Relaxed structures: Ag4TiSe4

In Ag4TiSe4, one Se atom in 20 was replaced by Te or I. All runs used one cell of 45 atoms, in which the atoms and the lattice relaxed.

Ag4TiSe4 (I-4), relaxed in PBEsol:
{"group": "I-4", "cell": {"a": 6.08, "c": 11.607}, "sites": [["Ag", "4e", 0, 0, 0.2634], ["Ag", "4f", 0, 0.5, 0.5001], ["Se", "8g", 0.2332, 0.2333, 0.1229], ["Ti", "2a", 0, 0, 0]]}

Te substituting for Se in Ag4TiSe4 (I-4), 1 in 20, relaxed in PBEsol:
45
Lattice="3.0681 -9.1457 5.8428 -3.0557 9.1342 5.8183 -9.1361 -3.0223 -5.8373" pbc="T T T"
Ti -9.133 -3.026 -5.778
Se -4.658 -4.655 -1.463
Se -7.487 -1.381 -1.465
Se -7.488 -7.509 -1.437
Ag -9.142 0.078 -0.101
Ag -6.083 -9.126 0.008
Ti -6.063 -6.085 -0.023
Ag -6.077 -3.024 -0.046
Ti -6.086 0.02 -0.01
Ag -3.049 0.024 0.04
Se -4.64 -7.505 1.412
Se -7.475 -4.672 1.384
Se -1.457 -4.668 1.409
Se -4.688 -1.413 1.43
Se -7.516 1.436 1.4
Se -1.417 1.433 1.461
Se -10.792 4.685 1.489
Ag -9.13 3.04 2.742
Ag -3.06 3.076 2.726
Ag -2.992 -9.098 2.762
Ag -3.091 -3.066 2.759
Ag -8.973 -3.176 2.884
Ag -6.061 -6.087 3.036
Ag -6.14 -0.007 3.048
Ag -6.078 6.135 3.05
Ag -0.037 -6.044 3.052
Ag -0.02 0.021 3.119
Se -4.485 1.644 4.338
Se -1.583 -7.708 4.427
Se -4.473 -4.485 4.424
Se -1.646 -1.648 4.369
Se -1.666 4.514 4.366
Se -7.664 -1.634 4.475
Se -4.48 7.709 4.459
Ag -3.01 -6.082 5.842
Ti -3.044 -3.049 5.826
Ag 0.01 -3.043 5.788
Ag -3.091 0.003 5.75
Ag -6.105 3.044 5.774
Ti -3.085 3.076 5.775
Ag -6.074 -3.091 5.903
Ag -3.047 6.096 5.874
Se -1.604 -4.439 7.255
Se -4.447 -1.618 7.256
Te -1.525 1.534 7.326

Te substituting for Se in Ag4TiSe4 (I-4), 1 in 20, relaxed in HSE06:
45
Lattice="3.1491 -9.3962 5.9153 -3.137 9.3815 5.8863 -9.3862 -3.106 -5.9063" pbc="T T T"
Ti -9.382 -3.11 -5.851
Se -4.841 -4.841 -1.455
Se -7.646 -1.366 -1.457
Se -7.646 -7.654 -1.429
Ag -9.391 0.071 -0.075
Ag -6.252 -9.377 -0.003
Ti -6.232 -6.251 -0.02
Ag -6.246 -3.108 -0.049
Ti -6.253 0.019 -0.009
Ag -3.13 0.027 0.051
Se -4.827 -7.66 1.407
Se -7.624 -4.849 1.394
Se -1.434 -4.842 1.402
Se -4.871 -1.399 1.427
Se -7.66 1.429 1.399
Se -1.394 1.422 1.459
Se -11.14 4.861 1.48
Ag -3.085 -9.357 2.713
Ag -3.171 -3.146 2.707
Ag -9.384 3.123 2.691
Ag -3.145 3.154 2.674
Ag -9.235 -3.261 2.823
Ag -6.227 -6.26 3.161
Ag -0.045 -6.206 3.178
Ag -6.31 -0.01 3.167
Ag -0.019 0.018 3.239
Ag -6.244 6.297 3.166
Se -1.737 -1.75 4.445
Se -4.552 1.743 4.417
Se -1.754 4.566 4.438
Se -1.682 -7.983 4.496
Se -4.542 -4.549 4.493
Se -7.932 -1.742 4.541
Se -4.549 7.975 4.528
Ag -3.169 0.001 5.817
Ti -3.166 3.158 5.845
Ag -3.092 -6.251 5.896
Ti -3.127 -3.135 5.895
Ag 0.01 -3.123 5.878
Ag -6.27 3.128 5.853
Ag -3.123 6.261 5.924
Ag -6.242 -3.176 5.978
Se -1.707 -4.517 7.322
Se -4.513 -1.719 7.321
Te -1.628 1.624 7.41

I substituting for Se in Ag4TiSe4 (I-4), 1 in 20, spin-polarized, relaxed in PBEsol:
45
Lattice="3.0382 -9.1012 5.7811 -3.1147 9.1623 5.9169 -9.0662 -3.0329 -5.8051" pbc="T T T"
Ag -9.024 -3.083 -2.71
Se -4.602 -4.669 -1.557
Se -7.427 -7.539 -1.527
Se -7.505 -1.352 -1.423
Ag -5.972 -3.006 -0.153
Ti -6.017 -6.077 -0.113
Ag -6.089 -9.094 0.036
Ti -6.062 0.007 0.027
Ag -9.116 0.081 0.025
Ag -3.044 0.024 0.121
Ti -0.027 0.027 0.061
Se -7.483 -4.621 1.194
Se -4.615 -7.449 1.373
Se -1.328 -4.63 1.377
Se -4.676 -1.451 1.459
Se -1.417 1.429 1.532
Se -7.444 1.453 1.453
Se -10.756 4.709 1.526
Ag -3.003 -9.092 2.71
Ag -9.122 3.027 2.749
Ag -3.103 3.031 2.739
Ag -2.974 -3.084 2.765
Ag -6.072 -6.044 2.946
Ag -6.118 -0.07 3.104
Ag -6.093 6.223 3.134
Ag -7.981 -4.141 3.655
Ag -1.021 -5.099 3.95
Se -1.568 -7.712 4.362
Se -4.481 -4.447 4.393
Se -7.879 -1.552 4.401
Se -1.716 -1.508 4.415
Se -4.557 1.676 4.409
Se -1.666 4.493 4.361
Se -4.541 7.893 4.446
Ag -0.045 -3.074 5.671
Ag -6.161 -3 5.722
Ag -2.968 -6.037 5.817
Ti -3.087 -2.984 5.822
Ti -3.148 3.147 5.757
Ag -3.09 6.176 5.773
Ag -3.166 0.068 5.867
Ag -6.115 3.163 5.887
Se -4.57 -1.602 7.241
Se -1.652 -4.339 7.293
I -1.743 1.746 7.599
